Relaxed structures: Mg3Ca on amorphous Al2O3

The learned potential PET-MAD made the oxide and the electrode by melting and quenching. DFT then relaxed the atoms toward forces of 0.1 eV/Å.

A periodic stack of oxide and electrode (Al58Ca11Mg32O87), relaxed in r2SCAN:
188
Lattice="10.5 0 0 0 10.5 0 0 0 27.8561" pbc="T T T"
O 0.59 6.393 0.035
O 8.518 1.956 0.181
O 4.174 9.761 0.198
O 8.332 8.016 0.273
Al 8.179 9.806 0.253
Al 1.231 2.666 0.387
O 2.906 2.003 0.582
O 8.789 5.607 0.587
O 6.062 6.252 0.58
Al 4.313 0.891 0.714
O 1.505 9.153 1.046
O 10.387 3.679 1.086
Al 4.739 5.247 1.218
O 0.366 1.108 1.422
Al 10.399 5.403 1.403
O 3.095 5.892 1.439
Al 7.381 7.034 1.458
O 7.961 0.025 1.865
Al 8.675 1.676 1.91
O 5.287 0.89 2.18
O 6.645 8.357 2.402
O 7.482 2.944 2.511
O 5.278 4.223 2.498
Al 1.716 9.068 2.789
O 0.682 5.872 2.91
Al 6.393 10.084 2.916
O 7.46 6.178 3.036
Al 2.447 6.083 3.058
Al 0.586 0.812 3.181
Al 5.863 2.28 3.158
O 2.35 0.135 3.355
Al 7.673 4.478 3.406
O 0.137 9.54 3.524
O 9.482 1.605 3.554
O 2.482 7.746 3.709
O 9.33 4.396 3.994
O 6.787 0.987 4.113
O 3.05 4.827 4.139
Al 6.438 7.513 4.055
Al 4.894 4.584 4.195
O 5.614 9.18 4.341
O 4.692 2.779 4.442
Al 10.379 5.732 4.552
O 5.087 6.372 4.631
O 1.056 1.755 4.782
O 6.67 4.261 4.85
Al 8.328 1 4.861
Al 10.196 2.997 4.875
Al 2.29 0.5 5.103
Al 10.276 9.028 5.232
O 0.32 7.302 5.268
O 8.753 9.909 5.433
O 0.655 4.413 5.562
O 7.395 7.514 5.622
Al 2.151 7.837 5.553
O 8.741 2.441 5.822
Al 2.382 4.58 5.796
O 3.862 0.662 5.902
O 1.467 9.544 5.863
Al 4.997 9.741 5.87
Al 4.523 2.327 6.13
Al 7.359 3.493 6.32
O 2.708 6.259 6.283
Al 4.426 6.766 6.268
O 3.823 8.441 6.259
O 3.314 3.463 6.752
Al 7.836 8.984 6.8
O 6.09 2.43 6.899
Al 7.23 6.391 7.028
O 6.346 9.964 6.951
O 8.038 4.848 7.202
O 5.522 6.269 7.477
O 7.688 7.692 8.129
Mg 6.532 1.01 8.311
Ca 1.966 9.559 8.479
Ca 9.439 4.313 8.957
Ca 3.11 3.505 9.133
Mg 9.39 8.223 9.061
Mg 9.454 0.808 9.282
Ca 5.779 7.321 9.578
Mg 1.315 6.6 10.39
Mg 4.523 0.605 10.46
Mg 1.438 1.157 10.914
Ca 6.547 3.368 11.291
Mg 7.327 9.891 11.339
Mg 8.8 6.557 11.66
Mg 10.494 9.209 11.71
Mg 0.621 3.927 11.875
Mg 3.511 5.425 12.388
Mg 9.167 1.463 12.677
Mg 3.439 2.337 12.666
Ca 3.433 9.067 12.803
Mg 6.191 6.947 13.532
Mg 6.073 0.981 13.591
Mg 0.899 6.771 13.691
Mg 1.165 0.63 13.985
Ca 8.588 4.382 14.299
Mg 5.138 3.981 14.568
Mg 1.834 3.808 14.758
Ca 8.899 9.094 14.867
Mg 3.67 6.502 15.428
Mg 3.596 1.329 15.58
Mg 5.404 9.377 15.86
Mg 9.977 1.971 16.07
Mg 6.816 2.046 16.326
Mg 2.135 9.02 16.277
Mg 0.148 5.687 16.526
Ca 6.906 6.504 17.006
Mg 4.826 4.141 17.704
Mg 1.953 3.081 17.884
Mg 8.011 10.292 18.013
Mg 2.565 6.171 18.418
Mg 9.989 7.964 18.474
Mg 0.605 0.399 18.589
Ca 4.613 0.879 18.88
Ca 8.657 3.522 18.916
Al 6.375 5.288 20.133
O 2.148 5.836 20.348
O 9.726 7.26 20.356
O 5.759 1.357 20.707
O 7.82 4.501 20.914
O 6.597 6.997 20.89
O 5.028 4.282 21.04
Al 0.658 6.475 21.086
Al 3.421 5.054 21.328
Al 8.276 7.72 21.319
O 7.775 9.355 21.599
Al 6.625 0.132 21.703
Al 5.615 2.735 21.91
O 0.066 4.944 21.898
Al 5.413 7.682 22.063
O 3.913 6.649 22.151
O 5.111 9.494 22.248
Al 8.825 4.906 22.292
O 1.151 7.442 22.5
O 2.632 4.091 22.67
O 6.96 1.54 22.829
O 8.859 6.737 22.83
O 4.284 1.821 22.904
Al 4.116 0.02 23.329
Al 0.971 4.433 23.346
O 8.862 3.683 23.496
O 5.717 3.767 23.539
Al 2.593 6.829 23.471
O 6.219 6.994 23.482
O 2.443 0.468 23.815
Al 2.748 2.441 23.776
Al 10.303 7.219 23.93
Al 8.075 2.251 24.028
Al 5.516 5.424 24.088
O 1.082 2.905 24.222
O 1.101 5.93 24.342
O 3.027 8.388 24.39
Al 5.326 2.183 24.541
O 0.099 9.013 24.452
O 3.919 6.006 24.645
Al 1.76 9.624 24.741
O 5.124 0.303 24.765
O 9.366 1.192 24.765
Al 7.272 7.393 24.931
O 7.714 9.229 24.886
Al 9.287 9.963 25.244
O 3.753 2.732 25.274
O 6.9 2.2 25.371
Al 10.462 2.462 25.519
O 6.603 5.734 25.498
O 9.075 7.046 25.497
Al 4.093 7.483 25.568
Al 6.213 9.829 25.721
O 5.668 8.164 25.829
O 9.679 3.812 26.205
O 1.807 9.766 26.491
O 0.777 1.647 26.843
O 3.074 7.274 26.995
O 9.624 9.948 27.038
O 6.924 0.075 27.129
Al 3.675 3.067 27.054
Al 6.227 5.135 27.052
Al 6.899 1.989 27.154
Al 9.44 6.872 27.221
O 2.095 4.058 27.32
O 5.144 1.99 27.449
O 4.547 4.622 27.404
O 7.137 3.784 27.488
Al 2.268 5.787 27.61
Al 0.666 0.057 27.728
Al 8.894 3.742 27.72
Al 2.771 8.893 27.699

A periodic stack of oxide and electrode (Al58Ca11Mg32O87), relaxed in r2SCAN:
188
Lattice="10.5 0 0 0 10.5 0 0 0 27.8638" pbc="T T T"
O 2.374 1.881 0.272
O 7.181 2.693 0.266
O 6.876 7.749 0.551
O 2.195 9.913 0.738
Al 8.292 1.402 0.806
Al 2.206 8.092 0.784
O 4.14 8.162 1.001
Al 0.331 10.058 0.973
O 5.137 3.781 1.107
Al 6.957 4.367 1.111
O 0.322 3.309 1.184
Al 1.459 4.791 1.27
O 2.29 6.482 1.551
Al 2.414 0.914 1.714
O 0.524 8.382 1.692
O 10.428 5.507 2.019
O 6.539 5.757 2.268
Al 7.225 7.375 2.295
O 8.626 0.922 2.414
Al 9.749 3.926 2.409
O 0.821 0.617 2.461
Al 4.148 3.41 2.531
O 8.009 3.909 2.474
O 2.663 4.332 2.609
Al -0.001 7.092 2.744
Al 4.491 8.324 2.721
O 3.688 1.653 2.792
O 6.201 8.601 3.11
Al 2.696 6.012 3.194
O 8.784 7.419 3.167
Al 9.967 1.18 3.476
O 4.166 6.83 3.693
O 3.648 9.539 3.719
O 10.082 2.94 3.836
Al 6.896 4.661 3.788
O 5.181 3.892 3.928
O 1.279 6.685 3.992
Al 4.142 0.711 4.224
O 5.933 0.608 4.635
Al 6.419 9.366 4.744
O 6.861 6.223 4.802
O 7.534 3.418 5.017
O 9.386 5.428 4.959
Al 8.549 6.99 4.986
O 9.778 0.448 5.092
Al 9.303 3.751 5.236
Al 5.211 6.705 5.202
O 2.708 3.368 5.275
O 7.893 8.766 5.41
Al 6.634 2.006 5.613
Al 4.31 3.889 5.551
O 5.129 8.446 5.639
Al 3.423 9.082 5.571
O 3.407 0.365 5.824
Al 1.044 6.766 5.763
O 10.084 7.77 5.758
Al 9.47 9.389 5.965
O 4.502 5.496 6.207
O 2.404 7.865 6.206
O 5.113 2.533 6.434
O 10.298 2.912 6.484
Al 1.554 3.557 6.586
O 1.423 5.339 6.726
Al 9.503 1.317 6.765
O 7.749 1.495 6.834
Al 3.757 1.404 7.321
O 9.776 10.224 7.476
O 2.368 2.47 7.757
Ca 3.199 6.408 7.881
Ca 6.621 2.008 8.755
Mg 9.209 4.551 9.41
Mg 7.005 7.17 9.385
Mg 9.459 9.846 9.367
Mg 4.485 9.903 9.425
Ca 2.057 2.076 9.968
Mg 1.847 8.664 10.407
Mg 1.686 5.52 10.722
Mg 9.634 7.171 10.785
Mg 8.925 1.889 11.089
Mg 6.6 4.652 11.144
Mg 4.494 7.11 11.232
Mg 6.965 9.697 11.351
Mg 5.607 1.873 12.101
Mg 3.783 9.878 12.669
Mg 3.6 4.235 12.822
Ca 9.792 4.672 12.923
Mg 7.329 7.084 12.876
Ca 9.931 9.576 12.88
Mg 1.871 7.276 13.172
Mg 8.196 1.763 14.028
Ca 1.341 1.789 14.059
Mg 6.427 4.286 14.271
Mg 4.601 6.744 14.511
Mg 4.463 1.868 14.851
Ca 6.362 9.6 15.14
Mg 1.888 4.856 15.17
Mg 2.784 9.367 15.364
Ca 9.948 7.33 15.995
Mg 9.629 3.712 16.099
Mg 9.589 0.448 16.576
Mg 4.368 4.261 16.758
Mg 6.899 2.425 16.886
Mg 6.932 5.857 16.968
Mg 4.35 7.664 17.397
Mg 1.78 2.595 17.498
Mg 4.224 0.608 17.63
Mg 1.952 5.8 18.076
Ca 1.521 9.318 18.683
Ca 7.17 9.325 18.894
Ca 9.482 4.796 19.281
Mg 6.182 3.426 19.817
Al 3.28 0.773 20.412
O 7.212 0.325 20.654
O 4.824 2.031 20.688
O 1.898 10.132 20.691
O 8.054 8.406 20.752
O 10.243 3.742 21.102
O 5.023 4.505 21.133
Al 8.868 2.554 21.228
O 9.775 0.962 21.277
O 2.4 2.223 21.272
Al 8.584 10.018 21.47
O 4.516 10.182 21.528
Al 5.848 0.882 21.554
Al 3.87 3.251 21.646
Al 0.656 10.464 21.818
Al 1.242 3.42 21.9
Al 7.459 7.336 21.931
O 5.605 7.384 21.902
O 2.531 4.612 22.203
O 7.392 5.541 22.229
O 10.105 9.108 22.213
Al 5.582 5.641 22.257
Al 4.627 8.755 22.514
O 6.189 1.598 23.11
O 8.481 2.811 23.064
O 8.165 10.294 23.192
Al 8.277 4.54 23.439
O 1.21 0.278 23.511
O 4.096 3.114 23.474
O 8.018 7.701 23.541
O 0.823 3.038 23.629
O 3.229 8.716 23.636
Al 3.334 4.673 23.766
Al 9.284 8.964 23.823
O 4.874 5.597 23.919
Al 7.821 1.336 23.998
O 5.614 9.125 23.964
O 9.694 5.187 24.278
Al 1.764 9.328 24.375
Al 0.53 1.547 24.531
Al 5.213 2.167 24.528
O 0.303 8.424 24.727
Al 0.604 4.33 24.814
Al 6.944 8.361 24.8
O 7.372 4.655 24.985
O 2.181 5.178 25.004
Al 4.218 9.618 25.02
O 4.119 0.906 25.1
O 9.425 1.046 25.084
O 6.698 1.362 25.458
Al 5.729 5.31 25.541
O 8.326 9.166 25.528
O 1.512 1.821 25.936
O 6.593 7.005 25.925
O 2.602 9.745 25.89
O 5.151 3.586 25.955
Al 8.858 4.886 26.053
O 10.235 3.754 26.288
Al 0.177 7.852 26.403
O 5.331 9.214 26.455
Al 9.106 10.483 26.541
Al 2.978 0.954 26.617
O 9.428 6.621 26.559
Al 2.68 5.795 26.655
O 4.415 6.237 26.707
Al 6.142 0.29 26.769
O 1.759 7.31 27.015
Al 7.839 6.924 27.222
O 10.242 9.297 27.285
O 4.794 1.172 27.523
Al 0.799 2.65 27.451
Al 5.456 2.794 27.529
O 2.01 4.468 27.524
O 7.689 5.179 27.55
Al 5.228 7.718 27.479
O 7.646 0.101 27.641
O 9.953 1.156 27.849

A periodic stack of oxide and electrode (Al58Ca11Mg32O87), relaxed in r2SCAN:
188
Lattice="10.5 0 0 0 10.5 0 0 0 28.2337" pbc="T T T"
O 7.814 8.561 0.127
O 5.703 0.287 0.282
O 0.188 1.266 0.44
O 5.191 7.66 0.537
O 7.81 2.324 0.594
Al 5.964 6.108 0.711
Al 6.161 9.094 0.74
Al 8.898 7.348 0.859
Al 1.844 1.443 1.17
O 4.439 5.22 1.347
Al 2.938 6.332 1.255
Al 9.368 2.03 1.388
Al 1.365 8.939 1.514
Al 6.645 1.19 1.656
O 7.451 6.559 1.752
O 10.405 7.898 1.764
O 2.523 2.882 1.916
O 5.462 2.397 2.147
O 1.584 0.046 2.317
Al 4.213 3.57 2.251
O 1.679 5.475 2.273
O 2.666 7.91 2.256
O 10.23 3.178 2.438
O 6.435 9.793 2.373
O 8.399 0.989 2.486
Al 0.52 6.623 2.978
Al 1.656 3.752 3.227
O 9.514 5.803 3.215
Al 7.833 6.22 3.416
Al 9.446 4.016 3.845
O 3.502 4.199 3.78
Al 6.402 9.189 4.006
Al 1.407 0.371 4.067
Al 2.972 8.101 4.076
Al 8.69 0.862 4.18
O 7.625 4.638 4.222
O 7.495 7.699 4.342
O 1.923 2.01 4.379
O 1.058 7.589 4.353
O 4.848 8.409 4.352
O 0.599 4.378 4.574
O 10.228 0.026 4.697
O 9.103 2.464 4.788
O 2.585 9.742 4.766
O 7.111 0.241 4.892
Al 3.762 5.032 5.296
O 3.28 6.751 5.283
O 4.829 2.264 5.557
Al 3.103 2.273 5.691
O 5.382 5.531 5.844
Al 6.938 4.622 5.898
Al 4.832 7.484 5.942
Al 6.238 1.437 6.082
Al 7.855 7.477 6.127
Al 0.556 7.602 6.064
O 2.684 3.966 6.289
Al 0.953 4.488 6.309
O 9.371 8.323 6.291
Al 10.03 9.982 6.443
Al 9.048 2.484 6.559
O 7.272 2.931 6.57
O 6.358 8.179 6.649
Al 2.719 9.842 6.587
O 8.003 5.821 6.652
O 1.091 9.175 6.819
O 2.813 1.043 6.936
O 0.636 6.107 6.887
O 9.142 0.812 7.144
O 4.031 8.77 7.071
O 10.177 3.626 7.159
O 5.977 0.507 7.576
Al 5.625 9.237 7.969
Ca 9.472 5.456 8.414
Ca 4.104 1.656 8.737
Ca 7.867 0.659 9.134
Mg 2.286 4.962 10.078
Mg 7.106 8.061 10.19
Mg 1.052 0.306 10.321
Ca 3.646 8.376 10.507
Mg 5.281 5.286 10.702
Ca 0.111 7.517 11.597
Ca 10.354 3.138 11.781
Mg 3.394 2.685 11.88
Mg 6.769 2.779 11.969
Mg 8.019 5.561 11.992
Mg 5.328 0.162 12.226
Ca 8.77 10.357 12.676
Mg 6.093 7.748 13.057
Mg 1.766 0.281 13.285
Ca 3.101 5.77 13.66
Mg 10.055 5.287 14.239
Mg 6.248 4.754 14.341
Mg 3.917 9.119 14.535
Mg 4.397 1.92 14.673
Mg 8.268 2.516 14.761
Mg 8.517 7.683 15
Mg 0.977 8.251 15
Mg 1.343 2.964 15.161
Mg 6.714 10.237 15.293
Mg 9.657 0.031 16.064
Mg 5.717 7.163 16.101
Mg 2.206 0.256 16.531
Mg 3.854 4.598 16.674
Mg 8.003 5.139 16.977
Mg 0.539 5.903 17.01
Mg 3.066 7.657 17.151
Mg 6.198 2.472 17.271
Mg 5.007 10.032 17.99
Mg 7.79 8.436 18.082
Ca 9.951 2.544 18.54
Mg 3.088 2.392 18.667
Ca 0.657 9.062 18.961
Ca 5.634 5.483 19.329
Mg 2.171 5.734 19.5
Mg 9.384 6.04 19.601
O 8.514 1.555 19.927
Al 7.854 10.367 20.207
Al 7.474 2.378 21.078
O 1.576 9.516 21.1
O 9.358 9.632 21.162
O 6.196 3.651 21.261
O 6.057 6.205 21.412
O 2.497 6.561 21.402
O 6.722 0.767 21.473
O 4.121 1.505 21.567
O 8.899 6.364 21.589
O 4.462 8.908 21.607
O 0.53 1.807 21.731
Al 2.704 8.329 21.744
Al 2.37 2.003 21.784
Al 0.271 10.476 21.811
Al 7.46 5.165 21.913
Al 5.154 0.091 22.024
Al 4.693 3.147 22.025
O 8.561 3.54 21.97
O 2.967 3.753 21.994
Al 5.764 7.757 22.138
Al 8.831 8.135 22.086
O 7.215 8.619 22.371
Al 10.184 3.198 22.571
Al 2.181 5.257 22.57
O 0.423 4.857 22.83
O 9.945 7.716 23.498
O 2.362 8.204 23.502
O 0.204 10.235 23.535
O 2.39 1.464 23.608
Al 9.583 5.96 23.61
O 7.715 5.633 23.66
O 4.865 0.096 23.76
O 4.897 3.022 23.771
O 5.27 7.466 23.852
O 3.119 5.552 24.094
O 10.28 2.594 24.219
Al 3.575 7.258 24.446
Al 0.768 8.668 24.382
Al 0.916 1.028 24.537
Al 3.969 1.587 24.51
Al 6.532 6.477 24.749
Al 4.264 4.306 24.876
O 9.879 5.37 25.332
Al 4.978 9.669 25.315
O 5.418 5.395 25.48
O 3.253 3.066 25.601
O 1.414 9.914 25.636
Al 10.134 3.538 25.746
O 1.121 7.405 25.741
O 3.757 8.356 25.845
O 7.758 7.063 25.92
O 4.227 0.616 26.015
O 6.503 9.409 25.976
O 0.729 1.738 26.234
O 8.562 3.707 26.563
Al 7.977 8.813 26.562
O 9.432 9.752 26.567
Al 8.448 5.571 26.686
Al 2.082 2.784 26.826
O 1.019 4.221 26.846
Al 2.202 8.434 26.752
Al 0.745 6.049 26.877
Al 0.357 0.079 27.1
O 5.59 2.779 27.183
Al 4.694 1.369 27.522
Al 7.124 3.376 27.59
O 9.659 6.326 27.813
O 7.014 5.163 27.854
O 2.153 6.775 27.921
O 2.913 1.696 27.993
O 1.52 9.456 28.082

A periodic stack of oxide and electrode (Al58Ca11Mg32O87), relaxed in r2SCAN:
188
Lattice="10.5 0 0 0 10.5 0 0 0 26.9444" pbc="T T T"
O 8.447 5.514 0.035
O 7.684 0.183 0.111
O 4.797 2.897 0.254
O 5.382 6.422 0.392
Al 4.568 4.816 0.505
Al 7.183 6.731 0.519
O 2.801 4.839 0.987
O 3.261 8.226 1.032
O 4.054 0.422 1.118
Al 6.319 2.803 1.124
Al 1.605 7.364 1.237
Al 2.47 9.904 1.244
Al 0.132 1.82 1.286
O 0.194 6.034 1.315
O 6.671 8.226 1.49
Al 4.912 7.836 1.727
Al 7.959 0.362 1.81
O 1.547 0.868 1.815
O 0.875 3.25 1.826
O 5.91 4.335 1.838
O 1.037 8.895 2.03
O 6.467 1.341 2.144
O 9.217 1.555 2.335
Al 1.569 4.806 2.382
O 7.768 6.198 2.365
O 8.76 9.461 2.404
Al 4.939 0.549 2.737
Al 9.557 5.97 2.774
O 2.111 6.53 2.786
Al 7.824 8.04 2.892
Al 2.086 2.144 3.004
O 4.878 9.292 2.979
O 4.846 6.559 3.098
Al 6.168 5.302 3.302
O 2.635 3.785 3.44
Al 10.392 8.968 3.478
O 3.623 1.373 3.63
O 9.457 7.481 3.618
O 0.134 4.988 3.767
Al 3.309 6.756 4.002
Al 9.658 1.457 4.051
O 0.865 1.832 4.29
O 5.234 4.121 4.443
O 6.935 8.223 4.41
O 5.754 0.552 4.633
O 9.656 10.263 4.568
Al 5.421 9.097 4.717
O 7.184 5.539 4.804
Al 3.562 4.046 4.882
O 3.751 8.152 5.014
O 0.99 8.524 5.011
O 8.536 2.174 5.201
O 2.665 5.576 5.261
Al 4.116 1.17 5.44
Al 0.85 5.1 5.381
Al 7.278 7.07 5.782
Al 2.478 9.125 5.761
O 2.577 0.336 5.903
Al 6.806 1.511 6.016
Al 1.488 1.846 5.995
O 3.189 2.709 5.977
Al 6.077 4.678 5.989
O 0.644 3.535 6.27
Al 9.31 10.263 6.286
Al 9.498 2.764 6.672
O 6.629 3.168 6.714
O 0.305 6.152 6.666
Al 0.519 7.861 6.664
O 10.447 1.13 6.81
O 7.723 0.23 6.867
O 5.162 1.115 6.92
Ca 4.19 6.925 7.336
O 2.131 8.343 7.316
O 9.771 8.916 7.315
Mg 5.929 9.909 7.672
Ca 4.494 2.86 8.15
Mg 7.717 3.731 8.421
Ca 0.46 4.705 8.536
Ca 8.297 7.52 8.58
Ca 9.807 0.582 9.075
Mg 2.48 9.091 9.228
Mg 5.345 8.14 10.174
Mg 6.048 5.157 10.265
Mg 1.941 2.052 10.543
Mg 6.724 1.986 10.748
Mg 3.127 5.808 10.675
Mg 0.318 7.237 10.957
Mg 7.869 9.762 11.645
Mg 9.504 2.081 12.111
Mg 0.678 9.963 12.121
Mg 4.354 3.196 12.321
Ca 4.109 10.291 12.259
Mg 0.708 4.642 12.608
Mg 7.72 4.475 12.854
Mg 5.26 6.539 12.979
Mg 2.256 7.478 13.467
Mg 1.754 1.937 13.58
Mg 6.73 1.611 13.738
Ca 9.475 7.167 14.11
Mg 9.197 0.025 14.348
Mg 6.597 8.922 14.28
Ca 3.219 4.643 15.301
Mg 4.149 1.172 15.355
Ca 9.589 3.214 15.41
Mg 1.501 9.948 15.369
Mg 6.665 5.763 15.684
Mg 4.2 8.123 15.917
Mg 1.389 7.325 16.79
Mg 9.3 9.03 16.93
Mg 6.448 10.341 16.862
Mg 2.058 2.176 17.412
Mg 9.229 5.871 17.376
Ca 5.266 2.748 18.296
Mg 3.61 10.118 18.4
Ca 6.441 7.262 18.829
O 8.797 6.123 19.317
Al 9.453 7.802 19.512
Mg 7.865 10.345 19.466
O 9.887 0.395 19.945
O 2.466 10.345 20.186
O 7.515 1.68 20.429
O 0.488 8.152 20.427
O 8.031 8.508 20.434
Al 0.756 9.919 20.405
Al 3.296 1.534 20.479
Al 9.094 4.972 20.624
O 4.821 2.96 20.668
Al 9.222 1.724 20.841
O 9.917 3.321 20.752
O 7.317 4.37 20.932
O 0.475 5.589 20.916
O 5.775 7.119 21.09
O 2.353 2.981 21.204
Al 6.486 2.849 21.268
Al 0.953 3.977 21.445
Al 1.538 6.967 21.466
O 2.955 5.597 21.678
O 3.05 8.045 21.661
Al 3.801 4.008 21.779
Al 6.912 8.378 21.805
Al 6.903 5.767 22.101
O 8.723 5.866 22.132
O 3.728 0.754 22.224
Al 4.264 6.764 22.167
Al 2.773 9.726 22.213
O 1.014 10.179 22.166
O 6.539 9.942 22.297
O 5.308 5.008 22.428
O 9.093 1.038 22.518
O 6.271 2.077 22.906
Al 7.401 0.696 23.048
O 0.462 4.296 23.123
Al 10.069 5.884 23.243
O 0.768 7.208 23.217
O 6.994 7.299 23.212
Al 0.014 0.404 23.367
Al 4.557 1.724 23.461
O 3.926 3.358 23.483
O 4.505 6.715 23.983
O 2.724 9.117 24.001
O 0.738 1.778 24.226
Al 4.748 4.875 24.266
Al 0.027 3.399 24.556
Al 1.171 8.295 24.649
O 7.716 0.327 24.73
O 8.829 3.009 24.819
O 9.371 5.612 24.799
Al 6.105 7.197 24.769
O 0.239 9.844 24.766
O 6.439 5.177 24.938
O 4.359 0.913 25.051
Al 3.81 9.689 25.238
O 5.404 8.963 25.357
Al 7.966 4.456 25.595
Al 1.103 0.821 25.725
O 3.788 4.699 25.732
O 0.684 4.349 25.948
O 7.44 7.772 25.933
Al 7.066 9.52 25.872
Al 8.373 1.57 25.961
O 0.935 7.32 26.198
O 2.262 2.221 26.347
O 2.373 10.151 26.344
Al 2.318 4.003 26.441
Al 10.213 5.884 26.42
O 10.115 1.345 26.632
Al 3.85 1.539 26.695
O 7.519 2.918 26.807

A periodic stack of oxide and electrode (Al58Ca11Mg32O87), relaxed in r2SCAN:
188
Lattice="10.5 0 0 0 10.5 0 0 0 26.8189" pbc="T T T"
O 7.94 8.343 0.023
Al 10.276 3.191 0.243
O 2.169 6.073 0.384
O 7.075 5.894 0.557
Al 0.469 6.248 0.617
O 1.601 3.127 0.837
O 9.383 1.716 0.884
O 6.856 3.284 1.009
O 4.307 4.33 1.074
O 4.804 1.468 1.152
Al 7.593 1.654 1.164
O 10.181 4.796 1.229
O 2.569 9.35 1.301
Al 10.228 0.234 1.412
Al 5.216 10.192 1.392
O 5.789 8.241 1.542
O 6.969 10.481 1.529
Al 7.629 8.842 1.683
Al 5.277 3.036 1.822
Al 3.084 5.397 1.761
O 0.407 7.529 1.901
O 1.153 0.89 2.117
Al 7.218 5.811 2.333
Al 1.998 8.133 2.393
O 9.172 9.639 2.506
Al 1.736 2.708 2.555
O 3.312 7 2.573
O 8.045 7.379 2.675
Al 2.639 0.107 2.752
O 8.113 4.499 3.045
Al 9.839 4.523 2.958
Al 4.957 7.458 3.042
O 4.39 10.062 2.957
O 7.953 1.807 3.092
O 2.39 4.466 3.13
O 5.69 5.863 3.178
Al 9.688 7.657 3.247
O 0.173 3.04 3.306
O 2.921 1.742 3.474
O 5.678 3.198 3.506
O 1.786 9.3 3.741
Al 8.329 0.265 3.843
O 10.096 5.988 3.821
Al 7.515 3.231 4.203
Al 5.135 4.52 4.619
O 5.097 8.233 4.623
Al 5.2 10.017 4.566
O 6.896 10.233 4.571
O 9.935 0.39 4.672
Al 10.353 2.111 4.796
O 10.17 8.112 4.939
Al 2.548 4.824 4.976
O 3.967 5.893 5.118
Al 0.623 9.596 5.107
Al 3.032 1.928 5.247
O 8.973 3.012 5.33
O 3.729 3.522 5.377
O 6.693 4.343 5.435
Al 10.276 6.369 5.546
O 3.952 0.371 5.569
O 1.336 2.265 5.706
O 1.141 5.318 5.862
Al 4.692 7.225 6.049
O 1.439 9.897 6.587
O 8.996 5.922 6.656
Al 7.293 5.244 6.845
O 5.998 6.493 6.952
O 3.639 8.245 6.986
Al 3.198 9.979 7.017
Ca 10.319 3.769 7.201
Mg 7.723 0.593 8.675
Ca 0.658 10.345 8.693
Mg 2.866 7.707 8.799
Mg 5.542 6.164 8.915
Ca 9.023 6.773 8.967
Mg 4.214 1.258 9.093
Mg 7.124 3.606 9.294
Mg 1.558 5.072 9.99
Mg 5.799 8.964 10.034
Mg 4.564 4.022 10.937
Ca 9.914 2.492 11.028
Mg 8.533 9.379 11.183
Mg 0.843 7.898 11.262
Mg 6.06 1.169 11.412
Mg 3.885 6.978 11.493
Mg 3.243 9.919 11.468
Mg 6.889 6.546 11.696
Mg 9.626 5.535 12.37
Mg 7.161 3.565 12.806
Mg 0.579 10.494 12.913
Mg 1.908 5.189 13.071
Ca 3.345 2.14 13.436
Mg 4.883 5.385 13.804
Mg 9.268 8.223 13.77
Ca 5.75 8.919 13.764
Mg 8.216 0.739 13.852
Mg 2.339 8.152 14.062
Ca 10.207 3.191 14.845
Mg 7.777 5.865 14.804
Mg 6.004 3.055 15.69
Mg 0.169 6.47 15.773
Mg 2.807 4.589 15.904
Mg 0.244 9.948 15.933
Mg 7.964 8.518 16.617
Mg 5.438 6.371 16.739
Mg 8.29 1.228 17.082
Ca 3.237 0.764 17.153
Mg 7.809 4.546 17.737
Ca 0.518 3.604 18.408
Mg 4.592 3.862 18.352
Ca 2.815 7.487 18.523
Ca 0.021 9.598 19.174
O 3.281 3.665 19.842
Al 2.473 2.029 20.137
O 1.595 6.312 20.256
O 3.912 8.333 20.287
Al 8.372 4.048 20.406
O 9.638 7.863 20.436
O 7.03 9.708 20.392
O 8.564 2.215 20.58
O 0.823 2.872 20.571
O 6.524 7.254 20.57
Al 2.735 5.05 20.707
Al 5.519 8.807 20.673
Al 7.996 8.211 20.846
O 0.806 0.308 20.882
Al 7.439 0.871 21.068
Al 5.933 5.739 21.245
Al 0.107 6.606 21.21
Al 10.098 1.549 21.308
O 9.815 4.986 21.287
O 4.144 5.897 21.379
O 6.981 4.343 21.505
O 5.948 1.343 21.726
O 8.92 0.173 21.888
O 3.062 1.377 21.879
Al 3.613 7.75 22.043
Al 1.923 0.056 22.191
Al 0.488 3.93 22.231
O 2.158 4.506 22.297
O 2.226 8.815 22.338
O 5.084 8.815 22.462
O 7.934 8.164 22.625
Al 4.605 1.787 22.684
O 10.374 2.388 22.82
O 0.343 7.039 23.012
O 4.737 3.546 23.078
O 6.009 5.889 23.069
Al 3.578 5.001 23.261
Al 8.682 9.668 23.286
Al 6.471 4.121 23.389
O 3.379 6.796 23.571
O 7.729 2.89 23.773
Al 7.017 7.12 23.752
Al 1.139 8.548 23.769
O 1.127 10.417 23.774
O 10.372 4.548 23.888
O 7.193 10.332 23.917
Al 5.599 9.606 23.966
O 4.772 0.713 24.201
Al 9.584 2.985 24.346
Al 9.89 6.147 24.291
O 9.802 8.879 24.385
O 8.194 6.209 24.593
Al 7.564 1.366 24.661
O 9.268 1.095 24.77
O 6.109 8.135 24.909
O 3.115 4.891 25.016
Al 0.405 0.607 25.256
O 6.096 4.322 25.283
O 2.241 8.316 25.33
Al 3.118 6.683 25.396
O 0.609 2.51 25.502
O 3.943 2.695 25.848
Al 4.952 1.243 26.026
O 8.939 3.716 25.994
O 10.33 6.881 25.95
O 2.111 0.66 26.057
Al 4.502 4.487 26.059
Al 9.487 8.475 26.055
O 6.734 1.393 26.166
Al 2.265 2.416 26.183
O 4.644 6.486 26.315
Al 2.817 9.616 26.414
Al 7.388 4.38 26.467
O 4.575 9.973 26.497
Al 6.204 7.361 26.6
O 10.386 9.888 26.685
